Relaxed crystal structures

Bi2Mo3O12 (P21/c), relaxed in r2SCAN+rVV10:
{"group": "P2_1/c", "cell": {"a": 7.678, "b": 11.364, "c": 11.843, "beta": 115.12}, "sites": [["Bi", "4e", 0.0927, 0.1287, 0.4224], ["Bi", "4e", 0.2659, 0.6329, 0.7607], ["Mo", "4e", 0.0444, 0.6142, 0.4187], ["Mo", "4e", 0.2586, 0.1305, 0.7996], ["Mo", "4e", 0.424, 0.6508, 0.1076], ["O", "4e", 0.0435, 0.2079, 0.7993], ["O", "4e", 0.0613, 0.0526, 0.2408], ["O", "4e", 0.1306, 0.2111, 0.0812], ["O", "4e", 0.1354, 0.5496, 0.5785], ["O", "4e", 0.1535, 0.0556, 0.6569], ["O", "4e", 0.2221, 0.696, 0.1497], ["O", "4e", 0.2337, 0.7068, 0.4336], ["O", "4e", 0.2949, 0.5577, 0.9788], ["O", "4e", 0.3042, 0.0267, 0.9121], ["O", "4e", 0.3777, 0.208, 0.4309], ["O", "4e", 0.4534, 0.0513, 0.2769], ["O", "4e", 0.4863, 0.1842, 0.7959]]}

MoO3 (Pnma), relaxed in r2SCAN+rVV10:
{"group": "Pbnm", "cell": {"a": 3.907, "b": 13.765, "c": 3.677}, "sites": [["Mo", "4c", 0.0779, 0.105, 0.25], ["O", "4c", 0.4999, 0.4338, 0.25], ["O", "4c", 0.5206, 0.0889, 0.25], ["O", "4c", 0.0345, 0.2256, 0.25]]}

MoOCl2 (C2/m), relaxed in r2SCAN+rVV10:
{"group": "C2/m", "cell": {"a": 12.842, "b": 3.756, "c": 6.517, "beta": 105.49}, "sites": [["Mo", "4i", -0.0004, 0, 0.2132], ["O", "4i", -0.0006, 0.5, 0.2182], ["Cl", "4i", 0.1566, 0, 0.084], ["Cl", "4i", 0.1321, 0, 0.5686]]}

MoO2Cl (Cm), relaxed in r2SCAN+rVV10:
{"group": "Cm", "cell": {"a": 11.325, "b": 3.711, "c": 6.39, "beta": 98.18}, "sites": [["Mo", "2a", 0.0207, 0, 0.0064], ["Mo", "2a", 0.9772, 0, 0.4957], ["O", "2a", 0.1058, 0, 0.2547], ["O", "2a", 0.8921, 0, 0.7007], ["O", "2a", 0.5036, 0, 0.9651], ["O", "2a", 0.4941, 0, 0.4629], ["Cl", "2a", 0.8339, 0, 0.176], ["Cl", "2a", 0.164, 0, 0.7583]]}

Bi2B6O9 (C2), relaxed in r2SCAN+rVV10:
{"group": "C2", "cell": {"a": 7.54, "b": 4.353, "c": 14.32, "beta": 99.99}, "sites": [["Bi", "4c", 0.1468, 0.184, 0.4397], ["B", "4c", 0.3342, 0.781, 0], ["B", "4c", 0.4014, 0.1462, 0.2049], ["B", "4c", 0.7337, 0.1463, 0.205], ["O", "2a", 0, 0.1581, 0], ["O", "4c", 0.1884, 0.5936, 0], ["O", "4c", 0.0695, 0.7679, 0.2109], ["O", "4c", 0.2556, 0.3345, 0.2021], ["O", "4c", 0.8777, 0.3346, 0.2021]]}

V4Mo3O19 (P21/m), relaxed in r2SCAN+rVV10:
{"group": "P2_1/m", "cell": {"a": 11.538, "b": 3.607, "c": 15.635, "beta": 96.01}, "sites": [["V", "2e", 0.1173, 0.25, 0.1028], ["V", "2e", 0.4119, 0.25, 0.1029], ["V", "2e", 0.9254, 0.75, 0.1632], ["V", "2e", 0.6211, 0.75, 0.1634], ["Mo", "2e", 0.131, 0.25, 0.4027], ["Mo", "2e", 0.462, 0.25, 0.4016], ["Mo", "2e", 0.7954, 0.25, 0.4053], ["O", "2e", 0.1085, 0.25, 0.0014], ["O", "2e", 0.3921, 0.25, 0.0015], ["O", "2e", 0.9546, 0.25, 0.1347], ["O", "2e", 0.5837, 0.25, 0.135], ["O", "2e", 0.2695, 0.25, 0.1374], ["O", "2e", 0.9509, 0.75, 0.2636], ["O", "2e", 0.6245, 0.75, 0.2639], ["O", "2e", 0.0912, 0.75, 0.1303], ["O", "2e", 0.4459, 0.75, 0.1304], ["O", "2e", 0.7703, 0.75, 0.1435], ["O", "2e", 0.983, 0.25, 0.4167], ["O", "2e", 0.3166, 0.25, 0.4242], ["O", "2e", 0.6465, 0.25, 0.4193], ["O", "2e", 0.1366, 0.25, 0.2959], ["O", "2e", 0.4472, 0.25, 0.2939], ["O", "2e", 0.7934, 0.25, 0.2989], ["O", "2e", 0.1609, 0.75, 0.44], ["O", "2e", 0.4928, 0.75, 0.438], ["O", "2e", 0.8278, 0.75, 0.4424]]}

Mo5O14Cl2 (Cm), relaxed in r2SCAN+rVV10:
{"group": "Cm", "cell": {"a": 5.39, "b": 42.31, "c": 3.709, "beta": 133.36}, "sites": [["Mo", "2a", 0, 0, 0], ["Mo", "4b", 0.0248, 0.297, 0.4551], ["Mo", "4b", 0.3675, 0.1355, 0.7981], ["O", "2a", 0.4344, 0, 0.4084], ["O", "2a", 0.9248, 0, 0.3898], ["O", "4b", 0.4127, 0.0963, 0.8434], ["O", "4b", 0.4249, 0.3596, 0.3555], ["O", "4b", 0.4433, 0.1478, 0.3737], ["O", "4b", 0.4482, 0.1908, 0.8787], ["O", "4b", 0.4659, 0.3021, 0.8962], ["O", "4b", 0.4798, 0.2423, 0.4101], ["Cl", "4b", 0.4088, 0.4467, 0.8394]]}

Mo9O26Cl2 (Cm), relaxed in r2SCAN+rVV10:
{"group": "Cm", "cell": {"a": 11.744, "b": 73.798, "c": 8.353, "beta": 132.6}, "sites": [["Mo", "2a", 0.048, 0, 0.064], ["Mo", "2a", 0.4486, 0, 0.2644], ["Mo", "2a", 0.8483, 0, 0.4639], ["Mo", "2a", 0.2482, 0, 0.6648], ["Mo", "2a", 0.6478, 0, 0.8639], ["Mo", "4b", 0.2677, 0.0911, 0.151], ["Mo", "4b", 0.4682, 0.0907, 0.9512], ["Mo", "4b", 0.6685, 0.0911, 0.751], ["Mo", "4b", 0.8687, 0.0912, 0.5521], ["Mo", "4b", 0.0677, 0.0911, 0.3502], ["Mo", "4b", 0.2308, 0.1301, 0.3449], ["Mo", "4b", 0.4306, 0.13, 0.1444], ["Mo", "4b", 0.6303, 0.13, 0.9449], ["Mo", "4b", 0.8304, 0.1301, 0.7447], ["Mo", "4b", 0.0307, 0.1301, 0.5447], ["Mo", "4b", 0.1308, 0.1841, 0.9451], ["Mo", "4b", 0.3308, 0.1841, 0.7451], ["Mo", "4b", 0.5307, 0.1841, 0.545], ["Mo", "4b", 0.7308, 0.1841, 0.3451], ["Mo", "4b", 0.9307, 0.1841, 0.145], ["Mo", "4b", 0.3679, 0.223, 0.5507], ["Mo", "4b", 0.5679, 0.223, 0.3507], ["Mo", "4b", 0.7679, 0.223, 0.1507], ["Mo", "4b", 0.9679, 0.223, 0.9507], ["Mo", "4b", 0.1679, 0.223, 0.7507], ["O", "2a", 0.2182, 0, 0.1175], ["O", "2a", 0.619, 0, 0.3187], ["O", "2a", 0.0184, 0, 0.5171], ["O", "2a", 0.4177, 0, 0.7168], ["O", "2a", 0.8178, 0, 0.9165], ["O", "2a", 0.1186, 0, 0.3231], ["O", "2a", 0.5184, 0, 0.5232], ["O", "2a", 0.9189, 0, 0.7232], ["O", "2a", 0.3193, 0, 0.9241], ["O", "2a", 0.7188, 0, 0.1231], ["O", "4b", 0.2804, 0.0686, 0.1747], ["O", "4b", 0.4852, 0.0682, -0.0234], ["O", "4b", 0.6908, 0.0687, 0.7785], ["O", "4b", 0.8895, 0.0688, 0.5859], ["O", "4b", 0.0828, 0.0686, 0.3718], ["O", "4b", 0.0912, 0.0944, 0.8858], ["O", "4b", 0.2909, 0.0937, 0.6854], ["O", "4b", 0.4907, 0.0937, 0.485], ["O", "4b", 0.6912, 0.0936, 0.2853], ["O", "4b", 0.8908, 0.0943, 0.085], ["O", "4b", 0.1989, 0.0983, 0.2977], ["O", "4b", 0.399, 0.098, 0.0973], ["O", "4b", 0.5986, 0.098, 0.8968], ["O", "4b", 0.7986, 0.0985, 0.6966], ["O", "4b", -0.001, 0.0982, 0.4972], ["O", "4b", 0.3001, 0.1229, 0.1988], ["O", "4b", 0.4996, 0.1228, -0.0018], ["O", "4b", 0.6992, 0.1229, 0.7981], ["O", "4b", 0.8995, 0.123, 0.598], ["O", "4b", 0.0998, 0.123, 0.3987], ["O", "4b", 0.0073, 0.1272, 0.0098], ["O", "4b", 0.2073, 0.1271, 0.8099], ["O", "4b", 0.4074, 0.1271, 0.6101], ["O", "4b", 0.6073, 0.1271, 0.4095], ["O", "4b", 0.8073, 0.127, 0.21], ["O", "4b", 0.2134, 0.1526, 0.3187], ["O", "4b", 0.4134, 0.1525, 0.1181], ["O", "4b", 0.6128, 0.1525, 0.9189], ["O", "4b", 0.8122, 0.1526, 0.7175], ["O", "4b", 0.0132, 0.1526, 0.5187], ["O", "4b", 0.113, 0.1616, 0.9185], ["O", "4b", 0.313, 0.1616, 0.7183], ["O", "4b", 0.5129, 0.1616, 0.5184], ["O", "4b", 0.7131, 0.1616, 0.3185], ["O", "4b", 0.9129, 0.1616, 0.1183], ["O", "4b", 0.3075, 0.187, 0.2101], ["O", "4b", 0.5075, 0.187, 0.0102], ["O", "4b", 0.7075, 0.187, 0.8102], ["O", "4b", 0.9075, 0.187, 0.6102], ["O", "4b", 0.1075, 0.187, 0.4101], ["O", "4b", -0.0003, 0.1912, -0.0015], ["O", "4b", 0.1997, 0.1912, 0.7985], ["O", "4b", 0.3997, 0.1912, 0.5984], ["O", "4b", 0.5997, 0.1912, 0.3985], ["O", "4b", 0.7997, 0.1912, 0.1985], ["O", "4b", 0.0989, 0.2159, 0.8973], ["O", "4b", 0.2989, 0.2159, 0.6973], ["O", "4b", 0.4989, 0.2159, 0.4973], ["O", "4b", 0.6989, 0.2159, 0.2973], ["O", "4b", 0.8989, 0.2159, 0.0972], ["O", "4b", 0.1911, 0.2201, 0.2856], ["O", "4b", 0.3911, 0.2201, 0.0856], ["O", "4b", 0.5911, 0.2201, 0.8856], ["O", "4b", 0.7911, 0.2201, 0.6856], ["O", "4b", -0.0089, 0.2201, 0.4856], ["O", "4b", -0.0144, 0.2455, -0.0227], ["O", "4b", 0.1856, 0.2455, 0.7773], ["O", "4b", 0.3856, 0.2455, 0.5773], ["O", "4b", 0.5856, 0.2455, 0.3773], ["O", "4b", 0.7856, 0.2455, 0.1773], ["Cl", "4b", 0.0025, 0.0307, 0.0017], ["Cl", "4b", 0.4026, 0.0306, 0.2001], ["Cl", "4b", 0.8005, 0.0305, 0.3974], ["Cl", "4b", 0.2021, 0.0306, 0.6022], ["Cl", "4b", 0.5999, 0.0306, 0.8007]]}

V2O5 (Pmmn), relaxed in r2SCAN+rVV10:
{"group": "Pmmn", "origin": 2, "cell": {"a": 11.564, "b": 3.535, "c": 4.222}, "sites": [["V", "4f", 0.1018, 0.25, 0.8882], ["O", "4f", 0.1032, 0.25, 0.5148], ["O", "4f", 0.9313, 0.25, 0.0037], ["O", "2a", 0.25, 0.25, -0.0064]]}

Mo5O14F2 (Cm), relaxed in r2SCAN+rVV10:
{"group": "Cm", "cell": {"a": 5.402, "b": 35.509, "c": 3.719, "beta": 133.33}, "sites": [["Mo", "2a", 0, 0, 0], ["Mo", "4b", 0.0348, 0.3058, 0.4694], ["Mo", "4b", 0.3736, 0.1144, 0.8088], ["O", "2a", 0.4312, 0, 0.3964], ["O", "2a", 0.9214, 0, 0.3803], ["O", "4b", 0.4195, 0.0676, 0.854], ["O", "4b", 0.4339, 0.3797, 0.3689], ["O", "4b", 0.4507, 0.1288, 0.3856], ["O", "4b", 0.4577, 0.1798, 0.8926], ["O", "4b", 0.4744, 0.3117, 0.909], ["O", "4b", 0.488, 0.241, 0.4227], ["F", "4b", 0.4159, 0.4491, 0.8462]]}

Mo5O14Cl2 (Cm), relaxed in r2SCAN+rVV10:
{"group": "Cm", "cell": {"a": 5.365, "b": 42.487, "c": 7.391, "beta": 133.47}, "sites": [["Mo", "2a", 0, 0, 0], ["Mo", "2a", 0.0151, 0, 0.494], ["Mo", "4b", 0.0221, 0.297, 0.2162], ["Mo", "4b", 0.0221, 0.297, 0.7163], ["Mo", "4b", 0.3711, 0.1351, 0.391], ["Mo", "4b", 0.3721, 0.1351, 0.8911], ["O", "2a", 0.4333, 0, 0.2504], ["O", "2a", 0.4373, 0, 0.6409], ["O", "2a", 0.8395, 0, 0.1415], ["O", "2a", 1.051, 0, 0.7467], ["O", "4b", 0.4097, 0.0961, 0.412], ["O", "4b", 0.4175, 0.0961, 0.9123], ["O", "4b", 0.4258, 0.3595, 0.1681], ["O", "4b", 0.4258, 0.36, 0.6682], ["O", "4b", 0.4462, 0.1474, 0.1783], ["O", "4b", 0.446, 0.1476, 0.6782], ["O", "4b", 0.448, 0.1907, 0.4292], ["O", "4b", 0.4458, 0.1907, 0.9282], ["O", "4b", 0.4665, 0.3023, 0.438], ["O", "4b", 0.4666, 0.3023, 0.939], ["O", "4b", 0.4808, 0.2421, 0.1954], ["O", "4b", 0.4798, 0.2421, 0.6954], ["Cl", "4b", 0.3977, 0.4474, 0.4089], ["Cl", "4b", 0.419, 0.4473, 0.9089]]}

CrMo4O15 (Cm), relaxed in r2SCAN+rVV10:
{"group": "Cm", "cell": {"a": 5.365, "b": 36.603, "c": 7.356, "beta": 133.45}, "sites": [["Cr", "2a", 0.0023, 0, 0.4855], ["Cr", "2a", 0.8432, 0, 0.8449], ["Mo", "4b", 0.0223, 0.3045, 0.2162], ["Mo", "4b", 0.0232, 0.3049, 0.7152], ["Mo", "4b", 0.3758, 0.1159, 0.393], ["Mo", "4b", 0.3658, 0.1161, 0.8853], ["O", "2a", 0.4065, 0, 0.5866], ["O", "2a", 0.0582, 0, 0.7459], ["O", "4b", 0.7969, 0.0347, 0.3231], ["O", "4b", 0.951, 0.0347, 1.0091], ["O", "4b", 0.4578, 0.0713, 0.449], ["O", "4b", 0.3684, 0.0707, 0.8702], ["O", "4b", 0.4268, 0.3816, 0.1661], ["O", "4b", 0.4271, 0.3745, 0.6698], ["O", "4b", 0.4504, 0.1293, 0.1791], ["O", "4b", 0.4445, 0.1319, 0.6767], ["O", "4b", 0.4333, 0.1805, 0.42], ["O", "4b", 0.4594, 0.1809, 0.9347], ["O", "4b", 0.4664, 0.3107, 0.4435], ["O", "4b", 0.4675, 0.311, 0.9323], ["O", "4b", 0.4801, 0.2409, 0.1954], ["O", "4b", 0.4806, 0.2405, 0.6933]]}

CrMo4O15 (P1), relaxed in r2SCAN+rVV10:
{"group": "P1", "cell": {"a": 5.38, "b": 5.356, "c": 18.365, "alpha": 91, "beta": 99.32, "gamma": 86.57}, "sites": [["Cr", "1a", -0.0139, 0.8987, 0.0246], ["Cr", "1a", 0.4681, 0.5515, 0.9909], ["Mo", "1a", 0.1198, 0.2179, 0.6095], ["Mo", "1a", 0.6198, 0.7184, 0.6102], ["Mo", "1a", 0.4988, 0.2122, 0.3896], ["Mo", "1a", -0.0019, 0.7127, 0.3893], ["Mo", "1a", 0.0802, 0.3811, 0.2299], ["Mo", "1a", 0.5852, 0.8791, 0.2299], ["Mo", "1a", 0.8784, 0.3957, 0.7697], ["Mo", "1a", 0.3822, 0.894, 0.7692], ["O", "1a", 1.0698, 0.9099, 0.1102], ["O", "1a", 0.8961, 0.1673, 0.9959], ["O", "1a", 0.2336, 0.7926, -0.0204], ["O", "1a", 0.753, 0.6929, 1.0008], ["O", "1a", 0.4339, 0.3854, 0.9195], ["O", "1a", 0.4474, 0.3879, 0.0593], ["O", "1a", 0.0324, 0.4116, 0.1386], ["O", "1a", 0.5735, 0.8903, 0.1385], ["O", "1a", 0.9308, 0.4316, 0.8611], ["O", "1a", 0.4757, 0.9055, 0.8603], ["O", "1a", 0.6535, 0.1707, 0.7561], ["O", "1a", 0.1512, 0.6746, 0.7592], ["O", "1a", 0.8652, 0.1623, 0.2438], ["O", "1a", 0.3724, 0.6545, 0.2407], ["O", "1a", 0.3839, 0.1667, 0.2574], ["O", "1a", 0.892, 0.6727, 0.2617], ["O", "1a", 0.1554, 0.1843, 0.7431], ["O", "1a", 0.6502, 0.6809, 0.7375], ["O", "1a", 0.1958, 0.4235, 0.3605], ["O", "1a", 0.6912, 0.9216, 0.3599], ["O", "1a", 0.8494, 0.4305, 0.639], ["O", "1a", 0.3456, 0.9296, 0.6398], ["O", "1a", 0.3488, 0.4384, 0.6223], ["O", "1a", 0.847, 0.9412, 0.6221], ["O", "1a", 0.7138, 0.4317, 0.3767], ["O", "1a", 0.2122, 0.935, 0.378], ["O", "1a", 0.5308, 0.1937, 0.4813], ["O", "1a", 0.0234, 0.6922, 0.4809], ["O", "1a", 0.0508, 0.1936, 0.5179], ["O", "1a", 0.5446, 0.6946, 0.5186]]}

Mo5O14Cl2 (Cm), relaxed in r2SCAN:
{"group": "Cm", "cell": {"a": 5.38, "b": 44.953, "c": 7.396, "beta": 133.35}, "sites": [["Mo", "2a", 0, 0, 0], ["Mo", "2a", 0.0139, 0, 0.4937], ["Mo", "4b", 0.0256, 0.2976, 0.2203], ["Mo", "4b", 0.0256, 0.2976, 0.7203], ["Mo", "4b", 0.3739, 0.1378, 0.3946], ["Mo", "4b", 0.3741, 0.1378, 0.8946], ["O", "2a", 0.4312, 0, 0.2472], ["O", "2a", 0.4352, 0, 0.6433], ["O", "2a", 0.843, 0, 0.1437], ["O", "2a", 0.0423, 0, 0.7429], ["O", "4b", 0.4161, 0.1009, 0.4161], ["O", "4b", 0.4178, 0.1009, 0.9161], ["O", "4b", 0.4308, 0.3574, 0.173], ["O", "4b", 0.4308, 0.3575, 0.673], ["O", "4b", 0.4489, 0.1495, 0.182], ["O", "4b", 0.4489, 0.1496, 0.682], ["O", "4b", 0.4506, 0.1906, 0.4329], ["O", "4b", 0.4502, 0.1906, 0.9327], ["O", "4b", 0.468, 0.3025, 0.4414], ["O", "4b", 0.468, 0.3025, 0.9416], ["O", "4b", 0.4826, 0.2393, 0.1988], ["O", "4b", 0.4824, 0.2393, 0.6988], ["Cl", "4b", 0.3986, 0.4501, 0.4101], ["Cl", "4b", 0.4197, 0.4501, 0.9109]]}

Mo5O14Cl2 (P21), relaxed in r2SCAN+rVV10:
{"group": "P2_1", "cell": {"a": 5.461, "b": 5.406, "c": 21.363, "beta": 98.98}, "sites": [["Mo", "2a", 0.2396, 0.195, 0.9965], ["Mo", "2a", 0.3203, 0.3608, 0.1658], ["Mo", "2a", 0.8406, 0.8627, 0.1726], ["Mo", "2a", 0.404, 0.1942, 0.336], ["Mo", "2a", 0.9248, 0.6903, 0.3421], ["O", "2a", 0.0448, 0.5457, 0.0135], ["O", "2a", 0.4411, 0.9572, 0.9864], ["O", "2a", 0.2949, 0.2079, 0.086], ["O", "2a", 0.7846, 0.849, 0.0831], ["O", "2a", 0.1263, 1.0096, 0.1824], ["O", "2a", 0.0359, 0.5105, 0.1568], ["O", "2a", 0.5209, 0.6, 0.1561], ["O", "2a", 0.6408, 0.1028, 0.1819], ["O", "2a", 0.3778, 0.3409, 0.2553], ["O", "2a", 0.8621, 0.7164, 0.2528], ["O", "2a", 0.2089, 0.5441, 0.3484], ["O", "2a", 0.1223, 0.0409, 0.329], ["O", "2a", 0.6083, 0.9549, 0.3294], ["O", "2a", 0.7255, 0.4486, 0.3486], ["Cl", "2a", 0.4732, 0.2311, 0.444], ["Cl", "2a", 0.9591, 0.8356, 0.4435]]}
